Relaxed structures from a DFT study of the gas-phase protolysis MoO2I2 + N2H4 → MoO2(NH2NH)I + HI

They can include metastable forms and fragments. Learned potentials proposed many of the starting structures.

A free molecule (3 H, 1 I, 1 Mo, 2 N and 2 O atoms, singlet), relaxed in ωB97X-D3(BJ):
9
pbc="F F F"
Mo -0.137 0.102 1.064
I -2.473 1.299 0.896
N 0.46 -0.998 -0.44
H 1.354 -1.389 -0.708
N 0.036 0.12 -1.181
H -0.734 -0.07 -1.81
H 0.762 0.693 -1.599
O -0.313 -0.976 2.335
O 1.046 1.219 1.443

The reactants' complex (4 H, 2 I, 1 Mo, 2 N and 2 O atoms, singlet), relaxed in ωB97X-D3(BJ):
11
pbc="F F F"
Mo -0.512 0.628 -1.083
I -1.843 1.977 -2.881
I -2.788 -0.627 -0.376
O 0.634 -0.181 -1.974
O 0.212 1.83 -0.17
N 1.473 -0.493 1.05
H 1.599 -0.748 2.024
H 1.67 0.497 0.943
N 0.112 -0.694 0.67
H -0.006 -1.66 0.373
H -0.552 -0.529 1.425

An intermediate (4 H, 2 I, 1 Mo, 2 N and 2 O atoms, singlet), relaxed in ωB97X-D3(BJ):
11
pbc="F F F"
Mo -0.175 -1.299 0.461
I -1.142 2.897 0.675
I -2.069 -2.316 -1.012
O 1.078 -2.397 0.416
O -0.796 -1.169 1.996
N 0.896 0.502 0.218
H 0.55 1.374 0.742
H 1.879 0.53 -0.036
N 0.002 0.368 -0.882
H -0.676 1.189 -0.784
H 0.452 0.32 -1.791
